Relaxed structures from a DFT study of interstitial O in a stack of amorphous HfO2 between TaN(001) electrodes

They can include metastable forms and reference structures, such as a clean host or a free molecule. Learned potentials proposed many of the starting structures, and made any amorphous part.

A periodic cell (Hf57N65O115Ta65), relaxed in r2SCAN:
302
Lattice="11.2093 0 0 0 11.2093 0 0.0931 0.4669 27.5963" pbc="T T T"
Ta 10.505 6.874 0.02
Ta 8.224 8.519 0.011
Ta 2.983 0.681 0.138
N 9.282 1.902 0.12
N 5.748 8.008 0.055
Ta 0.999 9.275 0.059
N 7.564 10.62 0.115
Ta 9.782 10.869 0.06
N 0.706 0.22 0.191
Ta 0.272 2.343 0.211
Ta 1.876 4.795 0.171
Ta 3.536 7.522 0.169
N 3.254 9.729 0.238
Ta 5.368 10.372 0.164
Ta 6.604 3.604 1.914
Ta 1.474 7.143 1.943
N 8.852 4.268 2.032
N 6.272 5.769 1.968
N 7.785 8.376 2.015
Ta 2.277 2.882 2.134
Ta 4.088 5.562 2.119
Ta 8.381 6.355 2.131
Ta 4.968 1.125 2.153
N 4.442 3.317 2.226
Ta 10.116 8.826 2.243
N 9.654 11.233 2.19
N 2.683 0.769 2.265
Ta 9.139 2.101 2.26
N 0.137 2.238 2.312
Ta 11.055 4.522 2.295
N 10.576 6.666 2.347
Ta 5.711 7.899 2.274
N 1.176 9.198 2.288
N 5.526 10.124 2.262
Ta 7.715 10.461 2.307
Ta 0.556 0.054 2.376
N 7.123 1.414 2.358
N 1.991 5.083 2.415
N 3.5 7.702 2.36
Ta 3.31 9.861 2.441
N 6.53 3.785 3.967
Ta 8.762 4.032 4.122
Ta 6.267 5.944 4.149
Ta 8.044 8.402 4.229
N 8.453 6.211 4.334
Ta 2.872 0.534 4.418
N 4.986 1.129 4.38
Ta 0.242 2.542 4.383
N 1.567 7.153 4.374
Ta 3.798 7.555 4.434
Ta 5.289 10.145 4.409
Ta 9.789 10.872 4.372
N 9.382 1.8 4.486
N 2.455 2.805 4.476
Ta 1.791 4.93 4.538
N 4.078 5.41 4.451
Ta 1.005 9.361 4.472
N 7.54 10.629 4.5
N 0.704 0.374 4.582
Ta 7.138 1.625 4.563
N 10.777 4.564 4.645
N 5.904 8.111 4.573
Ta 4.653 3.283 4.653
Ta 10.65 6.675 4.659
N 10.16 8.732 4.676
N 3.155 9.593 4.7
O 7.844 3.158 5.715
N 6.413 5.877 6.186
N 8.033 8.322 6.296
N 2.966 0.823 6.603
N 0.051 2.375 6.635
N 2.235 5.045 6.615
N 5.363 10.219 6.641
N 7.234 1.009 6.713
Ta 5.169 1.345 6.652
Ta 1.414 7.055 6.654
N 3.608 7.6 6.678
N 0.997 9.231 6.655
N 9.716 11.041 6.673
Ta 0.754 0.238 6.789
Ta 9.077 2.011 6.779
Ta 2.243 2.877 6.829
N 4.439 3.401 6.781
N 10.389 6.693 6.813
Ta 5.902 7.949 6.767
Ta 11.098 4.635 6.912
Ta 4.386 5.548 6.868
Ta 3.216 9.836 6.876
Ta 10.008 8.812 7.039
Ta 7.53 10.231 7.043
Ta 6.692 3.973 7.167
Ta 8.232 6.387 7.199
N 9.017 4.358 7.27
Ta 2.775 0.671 8.812
N 4.936 1.066 8.821
Ta 7.06 1.63 8.842
Ta 0.308 2.443 8.827
Ta 1.948 5.104 8.779
N 1.611 7.212 8.843
N 9.339 1.918 8.899
Ta 4.713 3.257 8.926
Ta 3.895 7.65 8.886
Ta 1.006 9.28 8.855
Ta 5.378 9.984 8.899
Ta 9.865 11.006 8.886
N 4.075 5.446 9.005
Ta 10.659 6.804 8.985
N 0.673 0.293 9.051
N 2.482 2.911 9.091
Ta 6.192 5.939 9.139
N 3.163 9.74 9.108
Ta 8.732 3.919 9.204
N 11.05 4.614 9.187
N 7.561 10.64 9.159
N 6.686 3.747 9.305
N 8.502 6.224 9.349
Ta 7.969 8.427 9.292
N 10.098 8.893 9.369
N 5.92 8 9.751
O 6.797 1.347 10.88
O 1.953 5.131 10.906
O 1.123 9.256 10.89
O 3.044 0.763 10.958
O 0.321 2.534 10.987
O 3.66 7.701 10.997
O 5.091 10.154 11.047
O 9.693 11.189 11.04
O 4.607 3.076 11.133
O 9.153 4.136 11.143
O 10.561 6.821 11.12
O 6.406 5.735 11.223
Hf 7.726 10.765 11.329
Hf 2.425 2.99 11.369
Hf 3.013 9.759 11.473
Hf 8.443 6.067 11.565
Hf 10.468 8.999 11.604
Hf 11.155 4.678 11.671
Hf 5.003 1.023 11.843
Hf 5.734 7.674 11.844
Hf 2.771 6.387 12.428
Hf 10.847 1.333 12.554
O 0.064 10.563 12.81
Hf 5.367 4.235 12.876
O 4.69 6.193 12.871
O 7.53 7.359 12.924
O 6.431 11.178 12.874
O 3.189 4.277 13.019
O 2.478 8.341 12.987
O 1.813 1.874 13.067
O 9.672 5.504 13.168
O 3.417 10.751 13.249
O 8.957 1.707 13.273
O 7.31 4.25 13.273
O 1.002 5.74 13.316
O 8.671 10.009 13.314
O 4.999 2.222 13.53
O 10.848 3.337 13.452
O 10.616 8.18 13.533
O 5.329 8.617 13.689
Hf 1.579 3.77 14.117
Hf 8.949 3.72 14.191
Hf 7.639 0.508 14.342
Hf 7.312 8.458 14.577
Hf 3.528 8.84 14.63
Hf 10.498 9.964 14.608
Hf 2.388 0.656 14.71
O 0.181 0.93 14.651
Hf 10.822 6.496 14.651
O 5.281 4.351 15.056
O 3.055 6.948 15.11
O 1.687 9.917 15.121
O 7.035 2.078 15.374
O 2.817 2.691 15.381
O 6.619 10.184 15.394
O 4.233 0.45 15.601
O 9.396 5.331 15.624
Hf 4.883 2.42 15.704
O 9.066 8.71 15.734
O 9.106 11.347 15.672
O 0.799 4.979 15.761
O 6.717 7.093 15.823
O 9.456 2.789 16.078
O 0.595 7.596 16.07
Hf 6.013 5.473 16.549
Hf 10.884 1.269 16.552
O 10.949 10.337 16.64
O 3.622 9.313 16.734
Hf 2.181 6.181 16.759
O 1.71 0.895 16.929
Hf 5.468 10.593 17.039
Hf 1.327 9.232 17.113
O 4.153 5.716 17.216
O 5.764 1.417 17.32
O 7.072 3.882 17.302
Hf 10.17 4.505 17.32
Hf 7.818 1.839 17.389
O 0.377 3.024 17.466
Hf 9.081 9.804 17.499
O 7.412 10.934 17.787
O 4.129 3.073 17.921
O 9.616 0.718 18.079
O 2.241 7.624 18.106
Hf 2.121 2.439 18.231
O 5.65 8.884 18.279
O 8.843 5.595 18.467
O 0.077 5.926 18.464
O 10.792 8.736 18.528
O 2.276 4.706 18.585
O 9.237 3.136 18.666
O 6.208 5.808 18.735
O 8.229 8.308 18.66
O 4.348 11.064 18.75
Hf 3.715 8.954 18.907
O 1.911 10.009 18.966
Hf 4.25 5.068 19.217
Hf 4.977 1.642 19.321
O 6.953 2.283 19.339
Hf 7.527 4.301 19.361
Hf 9.747 7.177 19.4
O 0.835 1.585 19.627
O 4.226 7.12 19.617
Hf 6.458 7.711 19.725
Hf 10.032 1.575 19.911
O 3.145 2.235 20.128
Hf 1.295 5.671 20.143
O 10.414 10.796 20.356
Hf 0.801 9.636 20.536
O 5.467 3.952 20.572
O 8.405 0.731 20.77
O 8.02 6.671 20.778
O 1.683 7.654 20.892
O 0.783 3.938 20.979
O 3.211 5.352 21.029
O 10.635 6.011 21.025
O 4.208 9.222 20.973
O 7.075 9.277 21
O 5.551 0.858 21.102
O 8.412 3.584 21.087
O 10.239 8.528 21.106
Hf 1.614 2.007 21.547
O 5.624 6.838 21.521
Hf 8.872 10.165 21.652
Hf 7.189 1.887 21.83
O 10.679 2.056 21.823
O 1.697 10.982 21.777
Hf 3.578 7.414 21.858
Hf 10.121 4.195 22.013
Hf 5.595 10.254 22.127
Hf 4.638 4.278 22.464
Hf 7.244 6.89 22.696
Hf 10.466 7.314 22.757
O 2.958 3.111 22.862
O 7.195 11.267 22.89
O 9.181 5.761 23.143
O 8.711 8.447 23.168
O 9.868 11.051 23.175
O 5.818 2.624 23.259
O 6.509 5.042 23.29
O 2.664 8.679 23.315
O 8.686 2.651 23.397
O 3.905 5.98 23.379
O 5.906 8.547 23.409
O 4.23 11.153 23.398
O 1.233 1.366 23.647
O 11.194 3.765 23.624
O 0.814 6.374 23.606
Hf 2.329 10.717 23.812
O 11.225 8.895 23.85
Hf 10.399 1.688 24.041
Hf 7.396 3.742 24.667
Hf 9.57 9.749 24.805
Hf 5.222 1.212 24.871
Hf 2.269 2.913 24.858
Hf 1.498 7.899 25
O 4.258 3.69 25.167
Hf 11.079 5.048 25.219
O 3.06 1.137 25.378
O 7.109 1.849 25.44
Hf 4.149 5.761 25.396
Hf 5.822 8.603 25.438
O 9.132 4.419 25.509
O 6.065 6.529 25.466
O 9.855 0.467 25.589
O 2.004 5.11 25.569
O 10.743 7.001 25.595
O 3.703 7.82 25.59
O 7.823 9.006 25.597
O 1.649 9.894 25.556
O 0.365 2.81 25.728
O 5.465 10.564 25.656
N 6.693 4.106 26.633
N 10.342 9.352 26.715
N 5.034 1.59 26.908
N 1.584 7.509 27.259
Ta 7.16 2.022 27.542
N 2.548 3.202 27.465
N 4.177 5.766 27.522
Ta 6.485 6.074 27.531
N 8.503 6.728 27.512
Ta 4.743 3.581 27.587
Ta 8.751 4.44 27.551
N 11.025 4.997 27.552

A periodic cell (Hf57N65O115Ta65), relaxed in r2SCAN:
302
Lattice="11.2093 0 0 0 11.2093 0 0.0931 0.4669 27.5963" pbc="T T T"
Ta 4.671 3.149 0.019
Ta 8.659 4.057 0.004
N 10.961 4.572 0.001
N 5.748 8.072 0.018
Ta 8.169 8.599 0.033
Ta 0.991 9.351 0.027
Ta 2.99 0.733 0.128
Ta 1.929 4.812 0.132
Ta 3.562 7.594 0.143
Ta 5.378 10.445 0.145
N 7.565 10.705 0.092
Ta 9.788 10.907 0.082
N 0.723 0.279 0.189
N 9.304 1.967 0.194
Ta 0.3 2.393 0.237
N 3.256 9.784 0.217
Ta 1.495 7.205 1.888
Ta 6.648 3.678 1.963
Ta 4.01 5.575 2.049
Ta 8.555 6.578 2.001
N 7.577 8.417 2.026
Ta 4.997 1.208 2.145
Ta 2.288 2.892 2.119
N 8.818 4.346 2.139
Ta 5.571 7.92 2.143
N 9.673 0.056 2.237
N 4.461 3.374 2.246
N 6.27 5.879 2.151
N 10.675 6.668 2.165
N 5.503 10.199 2.22
N 2.746 0.782 2.266
Ta 9.168 2.16 2.328
Ta 10.244 8.929 2.258
N 1.183 9.246 2.303
Ta 7.721 10.517 2.258
Ta 0.585 0.129 2.39
N 7.134 1.499 2.37
N 0.162 2.307 2.409
Ta 10.989 4.515 2.408
N 1.897 5.092 2.354
N 3.432 7.678 2.425
Ta 3.287 9.846 2.422
N 6.616 3.709 4.032
N 8.413 6.37 4.035
Ta 8.143 8.497 4.133
N 5.951 8.079 4.24
Ta 8.679 4.196 4.273
Ta 6.204 5.822 4.329
Ta 10.499 6.737 4.34
Ta 2.837 0.558 4.434
N 4.935 1.19 4.404
N 3.96 5.412 4.401
Ta 5.279 10.206 4.356
Ta 9.74 10.922 4.426
Ta 0.23 2.619 4.548
N 2.439 2.832 4.457
Ta 1.727 4.963 4.503
N 1.481 7.166 4.478
Ta 3.795 7.566 4.526
Ta 1.034 9.422 4.508
N 7.524 10.673 4.454
N 0.648 0.436 4.558
N 9.287 1.928 4.554
N 10.211 8.811 4.647
Ta 7.102 1.685 4.67
Ta 4.673 3.394 4.671
N 10.722 4.664 4.696
N 3.174 9.61 4.697
O 7.452 5.295 5.801
N 7.983 8.261 6.222
Ta 5.768 8.127 6.386
N 2.904 0.829 6.605
N 2.17 5.049 6.616
N 10.398 6.635 6.614
N 5.304 10.236 6.621
Ta 0.727 0.146 6.71
N 7.237 0.947 6.715
Ta 5.162 1.308 6.658
Ta 9.009 2.062 6.69
N 11.207 2.274 6.675
Ta 4.357 5.43 6.691
Ta 1.353 7.024 6.721
N 3.513 7.568 6.719
N 0.898 9.167 6.656
N 9.692 10.951 6.686
Ta 2.177 2.889 6.773
N 4.242 3.266 6.765
Ta 11.059 4.546 6.922
Ta 3.072 9.826 6.881
Ta 6.849 3.788 7.005
Ta 7.55 10.182 7.043
Ta 9.95 8.726 7.057
N 9.002 4.158 7.182
Ta 8.298 6.397 7.279
N 5.848 6.635 7.601
Ta 2.776 0.606 8.794
N 4.928 1.025 8.8
Ta 7.045 1.541 8.812
Ta 0.267 2.443 8.813
Ta 1.874 5.057 8.776
Ta 4.037 7.548 8.83
Ta 1.131 9.196 8.835
N 9.293 1.858 8.882
Ta 4.716 3.274 8.853
N 4.059 5.358 8.935
N 1.645 7.167 8.869
Ta 5.464 9.94 8.888
Ta 9.846 10.97 8.871
N 0.669 0.251 8.96
N 2.458 2.849 9.047
Ta 10.603 6.716 8.984
N 3.263 9.657 9.083
N 6.784 3.568 9.235
Ta 8.843 3.88 9.214
N 10.986 4.56 9.237
Ta 6.243 5.607 9.205
N 7.609 10.611 9.179
N 10.205 8.867 9.306
N 8.447 6.199 9.405
Ta 7.994 8.426 9.404
N 6.008 7.953 9.777
O 3.048 0.714 10.932
O 6.807 1.308 10.865
O 1.95 5.061 10.885
O 3.693 7.625 10.937
O 1.159 9.249 10.871
O 0.328 2.487 10.979
O 5.099 10.13 11.032
O 9.742 11.21 11.028
O 4.61 3.037 11.095
O 10.583 6.774 11.123
O 9.14 4.07 11.174
Hf 2.433 2.937 11.342
O 6.402 5.625 11.267
Hf 7.793 10.761 11.355
Hf 3.046 9.72 11.454
Hf 8.457 6.026 11.594
Hf 10.493 8.938 11.575
Hf 11.157 4.626 11.68
Hf 5.023 0.987 11.817
Hf 5.731 7.618 11.854
Hf 2.777 6.337 12.374
Hf 10.859 1.288 12.548
O 0.065 10.514 12.802
Hf 5.376 4.197 12.871
O 4.679 6.157 12.88
O 7.515 7.312 12.926
O 6.447 11.154 12.868
O 3.198 4.233 12.985
O 2.521 8.285 12.954
O 1.826 1.834 13.051
O 9.692 5.465 13.177
O 3.419 10.713 13.236
O 8.964 1.669 13.273
O 7.315 4.22 13.316
O 1.024 5.708 13.301
O 8.676 9.986 13.319
O 5.015 2.192 13.51
O 10.865 3.296 13.458
O 10.619 8.14 13.524
O 5.339 8.592 13.672
Hf 1.596 3.739 14.104
Hf 8.962 3.681 14.201
Hf 7.638 0.482 14.349
O 0.193 0.889 14.643
Hf 10.847 6.463 14.65
Hf 7.319 8.435 14.575
Hf 3.534 8.808 14.622
Hf 10.503 9.927 14.598
Hf 2.395 0.622 14.694
O 5.264 4.328 15.052
O 3.06 6.942 15.142
O 1.695 9.878 15.107
O 7.041 2.059 15.374
O 2.825 2.655 15.36
O 6.619 10.154 15.393
O 4.242 0.424 15.587
O 9.418 5.308 15.628
Hf 4.885 2.396 15.693
O 0.827 4.954 15.747
O 9.065 8.689 15.733
O 9.113 11.323 15.67
O 6.713 7.072 15.816
O 9.459 2.765 16.081
O 0.589 7.574 16.077
Hf 10.891 1.245 16.544
Hf 6.005 5.454 16.543
O 10.956 10.314 16.632
O 3.626 9.306 16.733
Hf 2.18 6.162 16.773
O 1.715 0.877 16.925
Hf 5.469 10.582 17.037
Hf 1.336 9.215 17.107
O 4.153 5.701 17.224
O 5.765 1.406 17.315
O 7.079 3.877 17.292
Hf 10.173 4.491 17.33
Hf 7.822 1.827 17.389
O 0.38 3.008 17.458
Hf 9.085 9.792 17.492
O 7.418 10.926 17.779
O 4.124 3.059 17.907
O 9.625 0.705 18.077
O 2.242 7.615 18.111
Hf 2.122 2.426 18.228
O 5.652 8.881 18.279
O 8.85 5.585 18.481
O 0.082 5.915 18.465
O 10.796 8.732 18.538
O 2.279 4.696 18.596
O 9.236 3.123 18.665
O 6.211 5.805 18.733
O 8.231 8.299 18.655
O 4.349 11.06 18.746
Hf 3.715 8.952 18.904
O 1.91 10.006 18.96
Hf 4.252 5.07 19.227
Hf 4.975 1.641 19.311
O 6.949 2.282 19.33
Hf 7.521 4.296 19.355
Hf 9.747 7.175 19.407
O 0.834 1.585 19.628
O 4.232 7.122 19.619
Hf 6.464 7.713 19.725
Hf 10.034 1.57 19.91
O 3.145 2.233 20.124
Hf 1.295 5.673 20.149
O 10.412 10.798 20.362
Hf 0.801 9.636 20.532
O 5.468 3.956 20.577
O 8.403 0.741 20.776
O 8.028 6.694 20.79
O 1.687 7.662 20.884
O 0.78 3.943 20.984
O 3.21 5.36 21.033
O 10.634 6.017 21.034
O 4.203 9.235 20.967
O 7.073 9.3 20.988
O 5.554 0.876 21.096
O 8.403 3.599 21.086
O 10.239 8.535 21.116
Hf 1.611 2.017 21.544
O 5.628 6.847 21.517
Hf 8.868 10.174 21.655
Hf 7.188 1.907 21.832
O 10.672 2.068 21.823
O 1.689 10.994 21.776
Hf 3.579 7.428 21.852
Hf 10.113 4.201 22.019
Hf 5.589 10.278 22.113
Hf 4.635 4.289 22.476
Hf 7.238 6.904 22.703
O 2.951 3.123 22.849
Hf 10.454 7.324 22.77
O 7.184 11.29 22.898
O 5.822 2.638 23.248
O 9.173 5.767 23.16
O 8.697 8.466 23.174
O 9.853 11.081 23.182
O 6.504 5.06 23.303
O 2.652 8.702 23.305
O 8.692 2.7 23.405
O 3.909 6.01 23.369
O 5.891 8.569 23.386
O 4.227 11.18 23.387
O 11.196 3.781 23.632
O 0.821 6.398 23.593
O 1.228 1.386 23.653
Hf 2.329 10.74 23.801
O 11.205 8.909 23.862
Hf 10.397 1.711 24.048
Hf 7.411 3.794 24.695
Hf 2.274 2.945 24.848
Hf 9.554 9.786 24.807
Hf 5.23 1.257 24.858
Hf 1.5 7.911 24.984
O 4.276 3.728 25.108
Hf 11.082 5.058 25.228
O 3.07 1.172 25.376
Hf 4.176 5.786 25.383
Hf 5.819 8.644 25.406
O 7.113 1.923 25.453
O 2.008 5.13 25.542
O 6.09 6.576 25.462
O 1.632 9.917 25.542
O 9.865 0.506 25.602
O 9.144 4.432 25.554
O 10.751 7.011 25.581
O 3.692 7.845 25.574
O 7.803 9.077 25.592
O 5.465 10.611 25.643
O 0.378 2.855 25.752
N 6.71 4.186 26.687
N 10.305 9.396 26.73
N 5.044 1.651 26.892
N 1.581 7.533 27.277
N 2.591 3.246 27.433
N 8.438 6.763 27.441
N 4.195 5.798 27.486
Ta 7.18 2.096 27.572
Ta 6.422 6.156 27.578
Ta 10.568 7.398 27.589

A periodic cell (Hf57N65O115Ta65), relaxed in r2SCAN:
302
Lattice="11.2093 0 0 0 11.2093 0 0.0931 0.4669 27.5963" pbc="T T T"
Ta 4.681 3.118 0.008
Ta 1.011 9.307 0.041
Ta 9.783 10.876 0.035
Ta 3.009 0.69 0.134
Ta 1.962 4.801 0.12
N 5.781 8.036 0.079
N 7.595 10.639 0.128
N 0.719 0.238 0.196
N 9.31 1.906 0.155
Ta 0.318 2.354 0.215
Ta 3.585 7.517 0.163
N 3.285 9.743 0.244
Ta 5.388 10.403 0.154
Ta 6.654 3.623 1.942
Ta 8.536 6.359 1.942
Ta 1.553 7.186 1.932
Ta 4.032 5.533 2.048
N 7.873 8.354 2.014
Ta 2.312 2.884 2.101
N 8.882 4.227 2.072
N 6.275 5.83 2.119
Ta 4.997 1.151 2.17
N 4.481 3.318 2.236
N 10.664 6.692 2.192
Ta 10.148 8.894 2.179
N 5.513 10.166 2.237
N 9.669 11.163 2.203
N 2.724 0.767 2.262
Ta 9.172 2.087 2.275
N 1.191 9.234 2.284
Ta 7.653 10.488 2.339
Ta 0.595 0.084 2.405
N 7.148 1.452 2.372
N 0.175 2.291 2.36
Ta 11.013 4.524 2.425
N 1.918 5.076 2.352
N 3.566 7.681 2.408
Ta 5.745 7.963 2.35
Ta 3.338 9.853 2.434
N 6.627 3.661 3.996
N 8.493 6.406 4
Ta 8.727 4.145 4.187
Ta 8.002 8.477 4.217
N 3.978 5.329 4.315
Ta 6.255 5.841 4.279
Ta 2.818 0.531 4.432
N 4.957 1.118 4.438
Ta 10.561 6.644 4.384
N 1.544 7.152 4.439
Ta 5.408 10.101 4.423
Ta 9.741 10.923 4.424
Ta 0.226 2.598 4.473
N 2.429 2.813 4.472
Ta 1.758 4.943 4.49
Ta 3.878 7.478 4.514
N 10.181 8.768 4.514
Ta 1.077 9.414 4.497
N 0.631 0.422 4.57
N 9.306 1.94 4.552
N 5.963 8.017 4.639
N 7.546 10.671 4.611
Ta 7.125 1.656 4.69
Ta 4.688 3.348 4.66
N 10.742 4.597 4.743
N 3.259 9.562 4.668
O 7.653 5.129 5.633
N 8.055 8.24 6.297
N 2.955 0.835 6.602
N 2.181 4.997 6.603
Ta 4.314 5.511 6.556
N 10.497 6.674 6.613
N 0.922 9.169 6.625
Ta 0.759 0.191 6.73
Ta 5.165 1.283 6.684
Ta 9.035 2.096 6.724
N 0.085 2.33 6.66
Ta 1.429 7.018 6.719
N 3.626 7.633 6.721
N 5.341 10.192 6.668
N 9.73 10.964 6.659
N 7.255 1 6.764
N 4.435 3.358 6.779
Ta 3.097 9.857 6.808
Ta 2.266 2.859 6.887
Ta 6.732 3.772 6.903
Ta 5.917 7.944 6.865
Ta 11.131 4.58 6.96
Ta 7.575 10.217 7.033
Ta 10.001 8.759 7.052
Ta 8.368 6.344 7.215
N 9.056 4.157 7.253
N 6.277 5.819 7.273
Ta 2.728 0.714 8.816
N 4.91 1.043 8.838
Ta 7.046 1.632 8.833
Ta 1.913 5.112 8.787
Ta 1.025 9.265 8.823
N 9.31 1.88 8.886
Ta 0.306 2.443 8.852
Ta 4.666 3.209 8.889
N 4.095 5.455 8.891
N 1.594 7.21 8.866
Ta 3.857 7.642 8.906
Ta 5.407 9.988 8.916
Ta 9.788 10.994 8.859
N 0.622 0.262 8.963
Ta 10.578 6.755 8.967
N 3.185 9.759 9.029
N 2.467 2.938 9.126
N 6.639 3.782 9.104
Ta 8.685 3.868 9.216
N 11.017 4.592 9.234
Ta 6.077 6.071 9.205
N 7.546 10.636 9.18
Ta 7.981 8.42 9.323
N 10.119 8.883 9.342
N 8.411 6.16 9.351
N 5.887 8.092 9.848
O 6.797 1.375 10.875
O 1.958 5.138 10.909
O 1.112 9.276 10.859
O 3.005 0.78 10.956
O 0.315 2.506 10.997
O 3.626 7.718 11.008
O 9.716 11.195 11.029
O 4.603 3.095 11.104
O 9.119 4.094 11.137
O 10.506 6.806 11.115
O 5.017 10.199 11.05
O 6.363 5.692 11.231
Hf 7.759 10.792 11.337
Hf 2.419 2.987 11.382
Hf 2.981 9.777 11.492
Hf 8.42 6.039 11.575
Hf 10.46 8.978 11.584
Hf 11.136 4.659 11.654
Hf 5.005 1.031 11.813
Hf 5.722 7.683 11.897
Hf 2.745 6.394 12.44
Hf 10.841 1.313 12.558
O 0.061 10.541 12.809
Hf 5.355 4.242 12.866
O 4.665 6.196 12.884
O 7.512 7.332 12.945
O 6.424 11.181 12.856
O 3.175 4.271 13.022
O 2.44 8.345 12.992
O 1.802 1.872 13.081
O 9.661 5.479 13.159
O 8.943 1.689 13.261
O 7.301 4.251 13.264
O 0.979 5.729 13.31
O 8.662 10.009 13.316
O 3.38 10.742 13.265
O 4.986 2.224 13.511
O 10.835 3.32 13.453
O 10.595 8.167 13.526
O 5.31 8.623 13.71
Hf 1.561 3.767 14.119
Hf 8.934 3.703 14.187
Hf 7.625 0.497 14.34
Hf 10.803 6.487 14.645
Hf 7.312 8.454 14.59
Hf 3.497 8.837 14.637
Hf 10.492 9.952 14.605
Hf 2.371 0.654 14.724
O 0.166 0.913 14.651
O 5.276 4.351 15.049
O 3.028 6.936 15.098
O 1.665 9.908 15.132
O 7.031 2.083 15.359
O 2.808 2.695 15.389
O 6.612 10.182 15.392
O 4.224 0.448 15.595
O 9.378 5.322 15.616
Hf 4.877 2.42 15.685
O 9.057 8.705 15.736
O 9.091 11.344 15.673
O 0.78 4.973 15.76
O 6.706 7.096 15.834
O 9.448 2.782 16.072
O 0.575 7.586 16.069
Hf 6.004 5.47 16.548
Hf 10.871 1.263 16.552
O 10.934 10.334 16.642
O 3.611 9.305 16.731
Hf 2.167 6.173 16.758
O 1.701 0.89 16.922
Hf 5.457 10.592 17.036
Hf 1.302 9.219 17.122
O 4.143 5.717 17.211
O 5.756 1.419 17.307
O 7.07 3.882 17.295
Hf 10.164 4.502 17.313
Hf 7.811 1.839 17.381
O 0.37 3.018 17.458
Hf 9.068 9.805 17.501
O 7.399 10.934 17.785
O 4.132 3.083 17.923
O 9.604 0.715 18.079
O 2.231 7.614 18.105
Hf 2.118 2.44 18.22
O 5.643 8.884 18.276
O 8.838 5.595 18.461
O 0.072 5.92 18.46
O 10.785 8.731 18.523
O 2.268 4.7 18.577
O 9.234 3.134 18.656
O 6.201 5.804 18.731
O 8.224 8.307 18.659
O 4.337 11.066 18.74
Hf 3.708 8.947 18.902
O 1.904 10.002 18.966
Hf 4.245 5.056 19.212
Hf 4.975 1.641 19.313
O 6.951 2.281 19.33
Hf 7.524 4.301 19.354
Hf 9.742 7.173 19.399
O 0.834 1.586 19.616
O 4.223 7.116 19.615
Hf 6.453 7.71 19.724
Hf 10.031 1.578 19.907
O 3.143 2.234 20.117
Hf 1.293 5.67 20.139
O 10.419 10.797 20.352
Hf 0.805 9.635 20.544
O 5.471 3.949 20.573
O 8.406 0.727 20.761
O 8.02 6.669 20.776
O 1.684 7.654 20.883
O 0.78 3.936 20.973
O 3.209 5.346 21.021
O 10.633 6.01 21.021
O 4.213 9.223 20.963
O 7.08 9.279 20.995
O 5.554 0.858 21.092
O 8.42 3.579 21.073
O 10.242 8.527 21.106
Hf 1.616 2.005 21.538
O 5.63 6.847 21.519
Hf 8.875 10.164 21.646
Hf 7.193 1.89 21.82
O 10.683 2.054 21.819
Hf 3.582 7.41 21.847
O 1.705 10.986 21.774
Hf 10.121 4.194 22.011
Hf 5.598 10.257 22.117
Hf 4.639 4.269 22.469
Hf 7.248 6.89 22.699
O 2.959 3.101 22.843
Hf 10.476 7.309 22.758
O 7.198 11.271 22.884
O 9.186 5.756 23.146
O 5.834 2.619 23.247
O 8.719 8.445 23.167
O 9.874 11.06 23.167
O 6.514 5.043 23.293
O 2.676 8.682 23.303
O 8.694 2.663 23.385
O 3.918 5.986 23.362
O 5.911 8.556 23.405
O 4.24 11.156 23.392
O 1.239 1.365 23.648
O 11.203 3.761 23.62
O 0.841 6.374 23.575
O 11.243 8.896 23.837
Hf 2.34 10.721 23.809
Hf 10.408 1.697 24.031
Hf 7.412 3.752 24.674
Hf 2.292 2.915 24.849
Hf 9.581 9.757 24.787
Hf 5.24 1.223 24.858
Hf 1.523 7.886 24.98
O 4.286 3.696 25.098
Hf 11.1 5.035 25.218
O 3.076 1.135 25.372
O 7.125 1.87 25.444
Hf 4.197 5.759 25.377
Hf 5.829 8.613 25.426
O 9.163 4.382 25.516
O 2.026 5.114 25.535
O 6.103 6.554 25.458
O 1.669 9.884 25.55
O 9.872 0.48 25.582
O 10.78 6.988 25.563
O 3.712 7.813 25.577
O 7.816 9.066 25.568
O 0.391 2.821 25.736
O 5.472 10.577 25.657
N 6.712 4.142 26.65
N 10.357 9.361 26.687
N 5.049 1.615 26.888
N 1.597 7.5 27.284
N 2.59 3.209 27.413
N 8.458 6.745 27.359
N 4.231 5.763 27.48
Ta 7.171 2.039 27.557
Ta 8.763 4.457 27.554
N 11.077 4.988 27.584
Ta 6.466 6.111 27.561
Ta 10.577 7.357 27.579
Ta 8.304 9.016 27.574
